Relaxed structures from a DFT study of an adlayer of TaCp on Al-terminated Al3Ta(110)

They can include metastable forms and reference structures, such as a clean host or a free molecule. Learned potentials proposed many of the starting structures, and made any amorphous part.

A slab (Al88C35H35Ta31, net moment 0.6 μB), relaxed in rev-vdW-DF2 with the first 64 atoms held:
189
Lattice="13.8361 0 0 -3.2695 13.4442 0 0 0 27.5" pbc="T T F"
Al 2.39 0.84 6
Al 9.308 0.84 6
Al 0.252 2.521 6
Al 7.17 2.521 6
Al 5.032 4.201 6
Al 11.95 4.201 6
Al 2.893 5.882 6
Al 9.811 5.882 6
Al 0.755 7.562 6
Al 7.673 7.562 6
Al -1.383 9.243 6
Al 5.535 9.243 6
Al 3.397 10.923 6
Al 10.315 10.923 6
Al 1.259 12.604 6
Al 8.177 12.604 6
Al 0 0 7.36
Ta 6.918 0 7.36
Al 4.78 1.681 7.36
Ta 11.698 1.681 7.36
Ta 2.642 3.361 7.36
Al 9.56 3.361 7.36
Al 0.503 5.042 7.36
Ta 7.421 5.042 7.36
Ta -1.635 6.722 7.36
Al 5.283 6.722 7.36
Ta 3.145 8.403 7.36
Al 10.063 8.403 7.36
Al 1.007 10.083 7.36
Ta 7.925 10.083 7.36
Ta -1.131 11.764 7.36
Al 5.787 11.764 7.36
Al 2.39 0.84 8.72
Al 9.308 0.84 8.72
Al 0.252 2.521 8.72
Al 7.17 2.521 8.72
Al 5.032 4.201 8.72
Al 11.95 4.201 8.72
Al 2.893 5.882 8.72
Al 9.811 5.882 8.72
Al 0.755 7.562 8.72
Al 7.673 7.562 8.72
Al -1.383 9.243 8.72
Al 5.535 9.243 8.72
Al 3.397 10.923 8.72
Al 10.315 10.923 8.72
Al 1.259 12.604 8.72
Al 8.177 12.604 8.72
Ta 0 0 10.079
Al 6.918 0 10.079
Ta 4.78 1.681 10.079
Al 11.698 1.681 10.079
Al 2.642 3.361 10.079
Ta 9.56 3.361 10.079
Ta 0.503 5.042 10.079
Al 7.421 5.042 10.079
Al -1.635 6.722 10.079
Ta 5.283 6.722 10.079
Al 3.145 8.403 10.079
Ta 10.063 8.403 10.079
Ta 1.007 10.083 10.079
Al 7.925 10.083 10.079
Al -1.131 11.764 10.079
Ta 5.787 11.764 10.079
Al 9.316 0.842 11.43
Al 7.188 2.528 11.391
Al 11.951 4.196 11.443
Al 2.89 5.875 11.408
Al 9.811 5.862 11.4
Al 0.746 7.548 11.424
Al 5.543 9.247 11.392
Al 3.406 10.934 11.4
Al 2.363 0.829 11.467
Al 0.253 2.536 11.477
Al 5.035 4.213 11.458
Al 7.662 7.554 11.464
Al -1.388 9.249 11.492
Al 10.319 10.95 11.471
Al 1.25 12.605 11.487
Al 8.163 12.597 11.469
Al 4.762 1.653 12.747
Ta 11.717 1.662 12.727
Ta 2.641 3.359 12.748
Al 10.082 8.419 12.75
Ta 6.928 0.029 12.763
Ta 7.402 5.055 12.755
Ta 12.182 6.707 12.777
Ta 3.137 8.422 12.759
Al 0.984 10.086 12.765
Ta 7.924 10.084 12.753
Ta -1.14 11.774 12.813
Al 5.278 6.723 12.933
Al 0.492 5.05 13.049
Al 5.775 11.782 13.014
Al 10.559 13.441 12.973
Al 9.559 3.367 13.11
Al 7.049 2.594 14.018
Al 9.718 5.975 14.038
Al 5.447 9.209 14.029
Al 3.259 10.985 14.038
Al 9.181 0.837 14.145
Al 2.906 6.005 14.073
Al 0.686 7.685 14.1
Al 5.037 4.286 14.226
Al 11.925 4.323 14.176
Al 7.595 7.522 14.249
Al 2.416 0.947 14.255
Al 0.125 2.507 14.28
Al 10.227 10.871 14.264
Al 8.139 12.708 14.255
Al -1.441 9.269 14.369
Al 1.242 12.673 14.355
Ta 11.22 2.028 15.448
Ta 4.795 1.871 15.459
Ta 2.569 3.695 15.495
Ta 9.886 8.347 15.458
Ta 7.597 10.071 15.503
Ta 0.959 10.164 15.526
Ta -1.25 11.912 15.606
H 0.601 5.868 16.145
H 4.738 10.958 16.084
H 9.888 13.212 16.203
H 3.872 13.438 16.177
H 7.78 2.625 16.316
H -1.492 6.679 16.258
H 3.505 8.767 16.304
H 10.013 5.337 16.476
C 6.567 0.766 16.683
C 6.859 2.165 16.672
C 1.267 5.236 16.729
C 11.445 7.04 16.749
C 5.607 10.699 16.679
H 1.441 1.28 16.819
C 10.195 6.355 16.809
H 6.592 12.674 16.824
C -3.094 12.888 16.797
C 2.673 9.191 16.855
H 3.178 6.427 16.965
C 1.293 0.251 17.125
H -0.06 3.513 17.098
C 2.622 5.506 17.108
H 1.275 7.447 17.078
H 5.365 8.498 17.122
C 6.601 11.623 17.078
C 0.908 3.963 17.233
C 1.483 8.496 17.202
C 5.946 9.412 17.192
H 9.255 3.677 17.291
C 2.539 10.539 17.312
H 10.248 10.778 17.293
H 3.288 11.32 17.297
C 5.367 0.577 17.408
C 5.84 2.83 17.411
C 10.072 2.966 17.375
C 11.281 8.296 17.389
H -1.811 9.076 17.438
C 10.929 11.612 17.396
H 8.993 1.01 17.496
C 9.931 1.552 17.466
C 11.449 3.296 17.525
C 9.266 7.187 17.494
H 1.613 13.067 17.547
C 11.233 1.004 17.642
H 5.827 3.898 17.604
H 11.857 4.3 17.585
C 12.164 2.072 17.681
H 8.235 6.921 17.708
C 3.086 4.376 17.826
C 7.579 10.914 17.828
H 8.22 13.411 17.808
C 4.912 1.849 17.865
H 13.219 1.938 17.891
C 2.035 3.422 17.905
C 9.944 8.386 17.863
C 0.625 9.4 17.864
C 7.162 9.554 17.899
C 1.267 10.66 17.928
C -1.088 12.916 17.904
C -1.665 11.628 18.075
H 4.051 4.3 18.31
H -0.301 9.12 18.345
H 8.452 11.339 18.313
H -0.164 13.271 18.345
H 2.061 2.48 18.444
H 4.055 2.02 18.504
H 7.625 8.771 18.483
H 9.559 9.195 18.47
H 0.907 11.521 18.474
H -1.267 10.832 18.692

A slab (Al88C35H35Ta31, net moment 0.6 μB), relaxed in rev-vdW-DF2 with the first 64 atoms held:
189
Lattice="13.8361 0 0 -3.2695 13.4442 0 0 0 27.5" pbc="T T F"
Al 2.39 0.84 6
Al 9.308 0.84 6
Al 0.252 2.521 6
Al 7.17 2.521 6
Al 5.032 4.201 6
Al 11.95 4.201 6
Al 2.893 5.882 6
Al 9.811 5.882 6
Al 0.755 7.562 6
Al 7.673 7.562 6
Al -1.383 9.243 6
Al 5.535 9.243 6
Al 3.397 10.923 6
Al 10.315 10.923 6
Al 1.259 12.604 6
Al 8.177 12.604 6
Al 0 0 7.36
Ta 6.918 0 7.36
Al 4.78 1.681 7.36
Ta 11.698 1.681 7.36
Ta 2.642 3.361 7.36
Al 9.56 3.361 7.36
Al 0.503 5.042 7.36
Ta 7.421 5.042 7.36
Ta -1.635 6.722 7.36
Al 5.283 6.722 7.36
Ta 3.145 8.403 7.36
Al 10.063 8.403 7.36
Al 1.007 10.083 7.36
Ta 7.925 10.083 7.36
Ta -1.131 11.764 7.36
Al 5.787 11.764 7.36
Al 2.39 0.84 8.72
Al 9.308 0.84 8.72
Al 0.252 2.521 8.72
Al 7.17 2.521 8.72
Al 5.032 4.201 8.72
Al 11.95 4.201 8.72
Al 2.893 5.882 8.72
Al 9.811 5.882 8.72
Al 0.755 7.562 8.72
Al 7.673 7.562 8.72
Al -1.383 9.243 8.72
Al 5.535 9.243 8.72
Al 3.397 10.923 8.72
Al 10.315 10.923 8.72
Al 1.259 12.604 8.72
Al 8.177 12.604 8.72
Ta 0 0 10.079
Al 6.918 0 10.079
Ta 4.78 1.681 10.079
Al 11.698 1.681 10.079
Al 2.642 3.361 10.079
Ta 9.56 3.361 10.079
Ta 0.503 5.042 10.079
Al 7.421 5.042 10.079
Al -1.635 6.722 10.079
Ta 5.283 6.722 10.079
Al 3.145 8.403 10.079
Ta 10.063 8.403 10.079
Ta 1.007 10.083 10.079
Al 7.925 10.083 10.079
Al -1.131 11.764 10.079
Ta 5.787 11.764 10.079
Al 9.317 0.841 11.433
Al 7.192 2.527 11.4
Al 11.951 4.194 11.435
Al 2.889 5.873 11.383
Al 9.811 5.862 11.4
Al 0.744 7.548 11.419
Al 5.541 9.246 11.398
Al 3.406 10.933 11.41
Al 2.368 0.829 11.473
Al 0.257 2.535 11.484
Al 5.039 4.213 11.456
Al 7.663 7.555 11.461
Al -1.39 9.252 11.487
Al 10.319 10.954 11.47
Al 1.252 12.605 11.491
Al 8.164 12.598 11.473
Ta 11.722 1.664 12.722
Al 10.08 8.427 12.748
Ta 7.923 10.086 12.747
Ta 6.929 0.024 12.766
Al 4.78 1.663 12.751
Ta 2.645 3.358 12.751
Ta 7.406 5.058 12.751
Ta 12.177 6.709 12.772
Ta 3.128 8.405 12.762
Al 0.984 10.082 12.768
Ta -1.14 11.775 12.817
Al 0.003 0.01 12.967
Al 0.479 5.036 13.025
Al 5.28 6.72 12.955
Al 5.777 11.781 13.035
Al 9.567 3.376 13.107
Al 7.085 2.591 14.043
Al 2.891 5.956 14.012
Al 9.711 5.991 14.04
Al 5.428 9.21 14.043
Al 9.187 0.845 14.149
Al 0.67 7.665 14.086
Al 3.257 10.965 14.06
Al 5.072 4.258 14.222
Al 11.929 4.342 14.163
Al 7.587 7.546 14.235
Al 2.433 0.938 14.281
Al 0.14 2.511 14.316
Al 10.222 10.89 14.259
Al 8.155 12.733 14.273
Al -1.453 9.26 14.358
Al 1.238 12.652 14.354
Ta 11.228 2.074 15.424
Ta 4.847 1.831 15.47
Ta 2.617 3.643 15.495
Ta 9.852 8.379 15.452
Ta 0.943 10.12 15.534
Ta 7.568 10.131 15.49
Ta -1.252 11.876 15.615
H 4.796 11.255 16.044
H 7.328 0.081 16.138
H 13.357 0.015 16.182
H 0.356 5.461 16.266
H 2.819 6.676 16.3
H -1.514 6.767 16.286
H 3.349 8.532 16.276
H 10.016 5.373 16.465
C 6.644 0.722 16.687
H 7.67 2.722 16.651
C 2.561 5.699 16.69
C 5.621 10.897 16.654
C 1.259 5.104 16.76
C 10.171 6.394 16.803
C 11.407 7.105 16.765
C 2.55 8.99 16.849
C -2.965 13.026 16.805
C 6.799 2.123 16.905
H 6.751 12.773 16.907
H 1.781 1.261 16.975
H 5.179 8.711 17.025
H 0.988 7.37 17.051
C 5.84 9.565 17.121
C 6.677 11.716 17.112
C 1.498 0.239 17.213
C 1.299 8.394 17.184
H 10.111 10.966 17.2
H 1.73 12.763 17.21
C 5.411 0.318 17.254
C 2.54 10.331 17.337
H 3.361 11.034 17.337
C 10.215 3.05 17.409
C 11.605 3.373 17.435
H 9.393 3.76 17.375
H 12.032 4.371 17.441
C 3.45 4.895 17.449
C 11.204 8.356 17.403
C 10.878 11.714 17.358
C 10.07 1.64 17.535
C 9.213 7.206 17.472
H -1.907 9.153 17.452
H 9.129 1.109 17.634
C 11.377 1.082 17.619
H -0.451 1.988 17.612
C 12.317 2.142 17.55
C 5.661 2.576 17.628
C 1.357 3.954 17.589
H 4.498 5.129 17.603
H 8.184 6.918 17.667
H 11.643 0.045 17.782
C 4.802 1.462 17.843
H 0.534 3.347 17.933
C 9.857 8.421 17.853
C 0.535 9.357 17.875
C 7.051 9.576 17.855
C 7.574 10.9 17.85
H 5.527 3.578 18.011
C 2.707 3.824 18.004
C 1.289 10.549 17.966
C -1.016 12.766 17.978
C -1.748 11.556 18.075
H 3.879 1.458 18.405
H 7.445 8.731 18.403
H -0.402 9.146 18.366
H 8.46 11.243 18.376
H 9.443 9.221 18.451
H 1.015 11.425 18.536
H -0.076 12.978 18.47
H 3.075 3.092 18.712
H -1.469 10.704 18.683

A slab (Al88C40H40Ta32), relaxed in rev-vdW-DF2 with the first 64 atoms held:
200
Lattice="13.8361 0 0 -3.2695 13.4442 0 0 0 27.5" pbc="T T F"
Al 2.39 0.84 6
Al 9.308 0.84 6
Al 0.252 2.521 6
Al 7.17 2.521 6
Al 5.032 4.201 6
Al 11.95 4.201 6
Al 2.893 5.882 6
Al 9.811 5.882 6
Al 0.755 7.562 6
Al 7.673 7.562 6
Al -1.383 9.243 6
Al 5.535 9.243 6
Al 3.397 10.923 6
Al 10.315 10.923 6
Al 1.259 12.604 6
Al 8.177 12.604 6
Al 0 0 7.36
Ta 6.918 0 7.36
Al 4.78 1.681 7.36
Ta 11.698 1.681 7.36
Ta 2.642 3.361 7.36
Al 9.56 3.361 7.36
Al 0.503 5.042 7.36
Ta 7.421 5.042 7.36
Ta -1.635 6.722 7.36
Al 5.283 6.722 7.36
Ta 3.145 8.403 7.36
Al 10.063 8.403 7.36
Al 1.007 10.083 7.36
Ta 7.925 10.083 7.36
Ta -1.131 11.764 7.36
Al 5.787 11.764 7.36
Al 2.39 0.84 8.72
Al 9.308 0.84 8.72
Al 0.252 2.521 8.72
Al 7.17 2.521 8.72
Al 5.032 4.201 8.72
Al 11.95 4.201 8.72
Al 2.893 5.882 8.72
Al 9.811 5.882 8.72
Al 0.755 7.562 8.72
Al 7.673 7.562 8.72
Al -1.383 9.243 8.72
Al 5.535 9.243 8.72
Al 3.397 10.923 8.72
Al 10.315 10.923 8.72
Al 1.259 12.604 8.72
Al 8.177 12.604 8.72
Ta 0 0 10.079
Al 6.918 0 10.079
Ta 4.78 1.681 10.079
Al 11.698 1.681 10.079
Al 2.642 3.361 10.079
Ta 9.56 3.361 10.079
Ta 0.503 5.042 10.079
Al 7.421 5.042 10.079
Al -1.635 6.722 10.079
Ta 5.283 6.722 10.079
Al 3.145 8.403 10.079
Ta 10.063 8.403 10.079
Ta 1.007 10.083 10.079
Al 7.925 10.083 10.079
Al -1.131 11.764 10.079
Ta 5.787 11.764 10.079
Al 9.312 0.844 11.434
Al 7.185 2.53 11.446
Al 11.947 4.196 11.434
Al 2.889 5.867 11.402
Al 9.806 5.865 11.446
Al 0.754 7.542 11.397
Al 5.549 9.251 11.402
Al 3.416 10.93 11.397
Al 2.373 0.829 11.462
Al 0.251 2.531 11.473
Al 5.029 4.203 11.451
Al 7.671 7.564 11.451
Al -1.388 9.242 11.47
Al 10.322 10.942 11.462
Al 1.258 12.608 11.47
Al 8.167 12.602 11.473
Ta 2.659 3.34 12.746
Ta 7.368 5.084 12.717
Ta 3.143 8.404 12.742
Al 1.014 10.077 12.73
Ta 7.95 10.071 12.746
Ta 6.934 0.012 12.76
Al 4.795 1.663 12.78
Ta 11.686 1.69 12.805
Ta 12.194 6.704 12.76
Al 10.085 8.392 12.78
Ta -1.128 11.762 12.783
Al 5.257 6.743 12.912
Al -0.002 0.002 12.951
Al 0.511 5.033 13.031
Al 5.798 11.759 13.031
Al 9.501 3.407 13.152
Al 0.708 7.641 14.037
Al 3.309 10.951 14.037
Al 2.901 5.936 14.061
Al 5.484 9.223 14.061
Al 9.148 0.781 14.163
Al 2.42 0.909 14.244
Al 0.146 2.491 14.244
Al 7.105 2.503 14.207
Al 5.006 4.216 14.223
Al 11.97 4.371 14.163
Al 9.814 5.95 14.206
Al 7.653 7.584 14.223
Al 10.256 10.878 14.245
Al 8.181 12.714 14.244
Al -1.399 9.245 14.286
Al 1.254 12.619 14.285
Ta 10.912 2.299 15.442
Ta 7.513 4.972 15.42
Ta 4.761 1.746 15.531
Ta 2.436 3.627 15.52
Ta 9.995 8.406 15.531
Ta 1.076 10.029 15.462
Ta 7.619 10.221 15.52
Ta -1.186 11.808 15.554
H 13.597 0.189 16.046
H 5.161 6.821 16.136
H -1.272 6.776 16.163
H 3.682 13.08 16.162
H 0.901 6.203 16.323
H 2.416 7.345 16.264
H 4.002 9.363 16.265
H 4.753 11.106 16.324
C 6.299 0.28 16.743
H -0.387 3.987 16.716
C 5.899 6.24 16.693
C 11.784 7.258 16.743
C 2.173 8.276 16.75
C 3.039 9.379 16.75
H 6.603 12.88 16.716
C -2.822 13.093 16.698
C 1.332 5.346 16.826
C 5.688 10.889 16.827
H 4.887 4.286 16.944
H 7.559 7.684 16.946
H 2.115 1.093 16.958
H 7.535 2.109 16.977
H 10.299 5.625 16.978
H -1.275 9.322 16.994
H 10.005 11.132 16.957
H 1.207 12.482 16.995
C 0.624 4.151 17.052
C 5.755 4.9 17.13
C 7.167 6.696 17.131
C 6.683 11.859 17.053
C 1.685 0.133 17.199
C 6.602 1.594 17.167
C 10.579 6.653 17.168
C -2.068 8.612 17.169
C 10.836 11.777 17.198
C 1.71 13.42 17.169
H 11.676 0.047 17.408
H 13.281 2.09 17.407
C 2.63 5.22 17.398
C 6.117 9.657 17.399
C 11.336 1.07 17.46
C 12.207 2.178 17.459
H 3.39 5.989 17.467
C 1.004 8.621 17.471
H 5.549 8.737 17.468
C 2.428 10.433 17.471
C 9.997 1.547 17.574
C 10.062 2.968 17.639
C 11.428 3.366 17.573
H 9.105 0.946 17.708
H 11.8 4.375 17.707
H 0.19 7.95 17.718
H 2.886 11.383 17.718
C 1.471 3.269 17.779
H 9.22 3.629 17.781
C 6.947 4.519 17.789
C 7.818 5.628 17.789
C 7.739 11.244 17.779
C 4.464 1.105 17.855
C 5.465 2.092 17.859
C 9.826 7.641 17.86
C 10.549 8.847 17.855
C 1.151 9.97 17.909
C 2.711 3.928 17.981
C 7.391 9.884 17.982
C -1.878 11.459 18.001
C -1.011 12.563 18.002
H 1.2 2.309 18.2
H 8.608 11.734 18.199
H 7.171 3.599 18.306
H 8.765 5.626 18.307
H 3.524 1.198 18.38
H 5.377 3.014 18.407
H 8.909 7.509 18.408
H 10.236 9.739 18.379
H 3.528 3.558 18.587
H 7.944 9.177 18.587
H 0.477 10.5 18.57
H -1.714 10.557 18.576
H -0.095 12.615 18.576

A slab (Al88C40H40Ta32), relaxed in rev-vdW-DF2 with the first 64 atoms held:
200
Lattice="13.8361 0 0 -3.2695 13.4442 0 0 0 27.5" pbc="T T F"
Al 2.39 0.84 6
Al 9.308 0.84 6
Al 0.252 2.521 6
Al 7.17 2.521 6
Al 5.032 4.201 6
Al 11.95 4.201 6
Al 2.893 5.882 6
Al 9.811 5.882 6
Al 0.755 7.562 6
Al 7.673 7.562 6
Al -1.383 9.243 6
Al 5.535 9.243 6
Al 3.397 10.923 6
Al 10.315 10.923 6
Al 1.259 12.604 6
Al 8.177 12.604 6
Al 0 0 7.36
Ta 6.918 0 7.36
Al 4.78 1.681 7.36
Ta 11.698 1.681 7.36
Ta 2.642 3.361 7.36
Al 9.56 3.361 7.36
Al 0.503 5.042 7.36
Ta 7.421 5.042 7.36
Ta -1.635 6.722 7.36
Al 5.283 6.722 7.36
Ta 3.145 8.403 7.36
Al 10.063 8.403 7.36
Al 1.007 10.083 7.36
Ta 7.925 10.083 7.36
Ta -1.131 11.764 7.36
Al 5.787 11.764 7.36
Al 2.39 0.84 8.72
Al 9.308 0.84 8.72
Al 0.252 2.521 8.72
Al 7.17 2.521 8.72
Al 5.032 4.201 8.72
Al 11.95 4.201 8.72
Al 2.893 5.882 8.72
Al 9.811 5.882 8.72
Al 0.755 7.562 8.72
Al 7.673 7.562 8.72
Al -1.383 9.243 8.72
Al 5.535 9.243 8.72
Al 3.397 10.923 8.72
Al 10.315 10.923 8.72
Al 1.259 12.604 8.72
Al 8.177 12.604 8.72
Ta 0 0 10.079
Al 6.918 0 10.079
Ta 4.78 1.681 10.079
Al 11.698 1.681 10.079
Al 2.642 3.361 10.079
Ta 9.56 3.361 10.079
Ta 0.503 5.042 10.079
Al 7.421 5.042 10.079
Al -1.635 6.722 10.079
Ta 5.283 6.722 10.079
Al 3.145 8.403 10.079
Ta 10.063 8.403 10.079
Ta 1.007 10.083 10.079
Al 7.925 10.083 10.079
Al -1.131 11.764 10.079
Ta 5.787 11.764 10.079
Al 9.299 0.826 11.409
Al 0.258 2.529 11.415
Al 11.961 4.214 11.41
Al 2.888 5.875 11.415
Al 0.746 7.548 11.409
Al 5.541 9.251 11.415
Al 3.409 10.936 11.41
Al 8.171 12.597 11.415
Al 2.378 0.827 11.465
Al 7.164 2.518 11.479
Al 5.043 4.216 11.454
Al 9.812 5.887 11.488
Al 7.661 7.549 11.465
Al -1.389 9.24 11.479
Al 10.326 10.938 11.454
Al 1.259 12.609 11.488
Ta 2.66 3.348 12.742
Al 9.557 3.362 12.746
Al 1.004 10.084 12.746
Ta 7.943 10.07 12.742
Ta 6.917 0.002 12.759
Al 4.797 1.661 12.808
Ta 11.691 1.687 12.753
Ta 7.407 5.05 12.792
Ta -1.635 6.724 12.759
Ta 3.139 8.409 12.753
Al 10.081 8.383 12.808
Ta -1.146 11.772 12.792
Al 13.821 0.018 12.96
Al 5.268 6.74 12.96
Al 0.486 5.051 13.068
Al 5.769 11.773 13.068
Al 9.245 0.927 14.064
Al 0.168 2.514 14.09
Al 11.839 4.248 14.066
Al 2.875 5.967 14.089
Al 0.692 7.649 14.063
Al 5.451 9.236 14.09
Al 3.286 10.97 14.066
Al 8.158 12.689 14.089
Al 2.385 0.915 14.246
Al 4.946 4.205 14.206
Al 7.669 7.638 14.246
Al 10.229 10.928 14.205
Al 7.131 2.516 14.303
Al 9.778 5.921 14.331
Al -1.422 9.238 14.303
Al 1.225 12.643 14.331
Ta 9.608 3.313 15.499
Ta 2.239 3.676 15.49
Ta 1.055 10.034 15.499
Ta 7.522 10.398 15.49
Ta 4.636 1.832 15.56
Ta 7.293 5.059 15.572
Ta 9.92 8.554 15.56
Ta -1.26 11.78 15.572
H 13.49 0.229 16.062
H 4.937 6.951 16.062
H -1.576 6.686 16.299
H 3.707 13.408 16.298
H 10.972 0.611 16.411
H 12.549 2.62 16.405
H -0.715 4.346 16.401
H 0.854 6.37 16.408
H 2.419 7.333 16.411
H 3.996 9.342 16.406
H 4.568 11.069 16.401
H 6.137 13.092 16.409
C 5.637 6.409 16.701
C -2.916 13.131 16.701
C 6.233 0.539 16.844
C 10.698 1.561 16.845
C 11.562 2.664 16.842
C 0.275 4.31 16.834
C 1.132 5.418 16.839
C 11.516 7.261 16.845
C 2.145 8.283 16.845
C 3.009 9.386 16.842
C 5.557 11.032 16.834
C 6.415 12.141 16.84
H 2.023 1.131 16.921
H 7.305 7.854 16.922
H 4.606 4.474 17.016
H 9.815 5.834 17.023
H 9.889 11.197 17.017
H 1.262 12.556 17.023
H 7.223 2.512 17.107
H -1.33 9.235 17.107
C 4.938 0.092 17.219
C 1.608 0.164 17.161
C 5.457 5.104 17.223
C 10.221 6.815 17.22
C 6.89 6.886 17.161
C 10.74 11.826 17.224
C 6.363 1.884 17.275
C 11.646 8.606 17.276
C 9.505 1.923 17.521
C 0.905 3.245 17.532
C 10.926 3.74 17.515
C 2.316 5.072 17.543
C 0.952 8.645 17.521
C 6.188 9.967 17.532
C 2.373 10.461 17.515
C 7.599 11.794 17.543
H 8.686 1.256 17.761
H 0.46 2.285 17.773
H 11.376 4.696 17.752
H 3.13 5.743 17.792
H 0.133 7.977 17.761
H 5.743 9.008 17.773
H 2.823 11.418 17.753
H 8.413 12.465 17.792
C 4.28 1.163 17.878
C 5.154 2.26 17.912
C 9.639 3.283 17.933
C 7.485 5.867 17.946
C 9.563 7.885 17.878
C 10.437 8.982 17.913
C 1.085 10.005 17.933
C -1.067 12.589 17.946
C 2.175 3.72 17.968
C 6.603 4.775 17.984
C 7.458 10.442 17.969
C -1.95 11.497 17.985
H 3.321 1.154 18.37
H 4.935 3.179 18.431
H 8.604 7.876 18.37
H 10.218 9.902 18.432
H 8.412 5.907 18.499
H -0.14 12.629 18.499
H 2.86 3.188 18.618
H 8.95 3.824 18.569
H 6.783 3.88 18.564
H 8.142 9.91 18.618
H 0.396 10.545 18.569
H -1.77 10.602 18.565

A slab (Al88C40H40Ta32), relaxed in rev-vdW-DF2 with the first 64 atoms held:
200
Lattice="13.8361 0 0 -3.2695 13.4442 0 0 0 27.5" pbc="T T F"
Al 2.39 0.84 6
Al 9.308 0.84 6
Al 0.252 2.521 6
Al 7.17 2.521 6
Al 5.032 4.201 6
Al 11.95 4.201 6
Al 2.893 5.882 6
Al 9.811 5.882 6
Al 0.755 7.562 6
Al 7.673 7.562 6
Al -1.383 9.243 6
Al 5.535 9.243 6
Al 3.397 10.923 6
Al 10.315 10.923 6
Al 1.259 12.604 6
Al 8.177 12.604 6
Al 0 0 7.36
Ta 6.918 0 7.36
Al 4.78 1.681 7.36
Ta 11.698 1.681 7.36
Ta 2.642 3.361 7.36
Al 9.56 3.361 7.36
Al 0.503 5.042 7.36
Ta 7.421 5.042 7.36
Ta -1.635 6.722 7.36
Al 5.283 6.722 7.36
Ta 3.145 8.403 7.36
Al 10.063 8.403 7.36
Al 1.007 10.083 7.36
Ta 7.925 10.083 7.36
Ta -1.131 11.764 7.36
Al 5.787 11.764 7.36
Al 2.39 0.84 8.72
Al 9.308 0.84 8.72
Al 0.252 2.521 8.72
Al 7.17 2.521 8.72
Al 5.032 4.201 8.72
Al 11.95 4.201 8.72
Al 2.893 5.882 8.72
Al 9.811 5.882 8.72
Al 0.755 7.562 8.72
Al 7.673 7.562 8.72
Al -1.383 9.243 8.72
Al 5.535 9.243 8.72
Al 3.397 10.923 8.72
Al 10.315 10.923 8.72
Al 1.259 12.604 8.72
Al 8.177 12.604 8.72
Ta 0 0 10.079
Al 6.918 0 10.079
Ta 4.78 1.681 10.079
Al 11.698 1.681 10.079
Al 2.642 3.361 10.079
Ta 9.56 3.361 10.079
Ta 0.503 5.042 10.079
Al 7.421 5.042 10.079
Al -1.635 6.722 10.079
Ta 5.283 6.722 10.079
Al 3.145 8.403 10.079
Ta 10.063 8.403 10.079
Ta 1.007 10.083 10.079
Al 7.925 10.083 10.079
Al -1.131 11.764 10.079
Ta 5.787 11.764 10.079
Al 9.311 0.845 11.434
Al 7.184 2.531 11.447
Al 11.946 4.197 11.434
Al 2.887 5.868 11.402
Al 9.805 5.866 11.446
Al 0.752 7.543 11.397
Al 5.547 9.252 11.402
Al 3.415 10.931 11.397
Al 2.372 0.83 11.462
Al 0.249 2.532 11.473
Al 5.027 4.204 11.451
Al 7.669 7.566 11.45
Al -1.389 9.244 11.47
Al 10.32 10.943 11.462
Al 1.256 12.61 11.47
Al 8.165 12.604 11.473
Ta 2.656 3.342 12.746
Ta 7.365 5.086 12.716
Ta 3.14 8.407 12.742
Al 1.011 10.08 12.73
Ta 7.946 10.073 12.746
Ta 6.932 0.015 12.761
Al 4.793 1.665 12.78
Ta 11.683 1.692 12.804
Ta 12.191 6.706 12.76
Al 10.082 8.394 12.78
Ta -1.132 11.764 12.782
Al 5.254 6.745 12.912
Al 13.831 0.004 12.951
Al 0.508 5.035 13.033
Al 5.795 11.762 13.033
Al 9.498 3.409 13.151
Al 0.702 7.648 14.037
Al 3.302 10.956 14.037
Al 2.896 5.943 14.062
Al 5.476 9.227 14.061
Al 9.143 0.786 14.164
Al 2.413 0.915 14.243
Al 0.138 2.494 14.246
Al 7.098 2.511 14.208
Al 4.999 4.221 14.221
Al 11.965 4.375 14.163
Al 9.807 5.954 14.205
Al 7.645 7.59 14.22
Al 10.248 10.882 14.244
Al 8.176 12.72 14.246
Al -1.406 9.25 14.287
Al 1.247 12.625 14.284
Ta 10.909 2.302 15.442
Ta 7.502 4.985 15.42
Ta 4.749 1.755 15.53
Ta 2.424 3.636 15.518
Ta 9.982 8.411 15.531
Ta 1.065 10.039 15.461
Ta 7.607 10.23 15.519
Ta -1.197 11.819 15.553
H 13.579 0.197 16.044
H 5.148 6.833 16.132
H -1.286 6.785 16.164
H 3.669 13.09 16.167
H 0.885 6.213 16.318
H 2.402 7.356 16.268
H 3.988 9.376 16.266
H 4.741 11.12 16.322
C 6.284 0.291 16.746
H -0.401 3.995 16.713
C 5.885 6.252 16.69
C 11.77 7.268 16.745
H 6.594 12.892 16.713
C -2.837 13.102 16.695
C 1.316 5.356 16.822
C 2.159 8.288 16.752
C 3.026 9.391 16.752
C 5.676 10.903 16.825
H 4.873 4.298 16.938
H 7.543 7.697 16.946
H 2.096 1.105 16.955
H 7.52 2.121 16.98
C 0.61 4.16 17.05
H 10.285 5.635 16.983
H -1.29 9.333 16.993
H 9.993 11.139 16.953
H 1.193 12.493 16.997
C 5.74 4.912 17.126
C 7.151 6.709 17.131
C 6.672 11.87 17.05
C 1.668 0.145 17.197
C 6.587 1.606 17.169
C 10.565 6.662 17.172
C -2.082 8.622 17.169
C 10.823 11.784 17.194
C 1.695 13.431 17.172
H 11.661 0.059 17.424
H 13.267 2.1 17.425
C 2.615 5.232 17.395
C 6.102 9.67 17.398
C 11.321 1.081 17.468
C 12.193 2.19 17.469
H 3.374 6.001 17.462
C 0.989 8.633 17.473
H 5.533 8.751 17.466
C 2.414 10.446 17.472
C 9.982 1.559 17.572
C 10.046 2.98 17.632
C 11.412 3.378 17.573
H 9.089 0.959 17.703
H 11.784 4.387 17.706
H 0.175 7.963 17.718
H 2.872 11.396 17.718
C 1.457 3.281 17.777
H 9.204 3.642 17.765
C 6.931 4.531 17.786
C 7.802 5.64 17.789
C 7.727 11.254 17.777
C 4.448 1.117 17.855
C 5.448 2.105 17.859
C 9.813 7.65 17.862
C 10.535 8.857 17.855
C 1.137 9.984 17.91
C 2.696 3.941 17.979
C 7.377 9.895 17.98
C -1.891 11.469 17.999
C -1.027 12.575 18
H 1.187 2.32 18.199
H 8.598 11.743 18.197
H 7.156 3.611 18.304
H 8.749 5.638 18.308
H 3.507 1.21 18.378
H 5.36 3.028 18.405
H 8.896 7.518 18.411
H 10.223 9.749 18.38
H 3.514 3.572 18.585
H 7.928 9.187 18.586
H 0.463 10.514 18.57
H -1.725 10.567 18.573
H -0.112 12.63 18.576
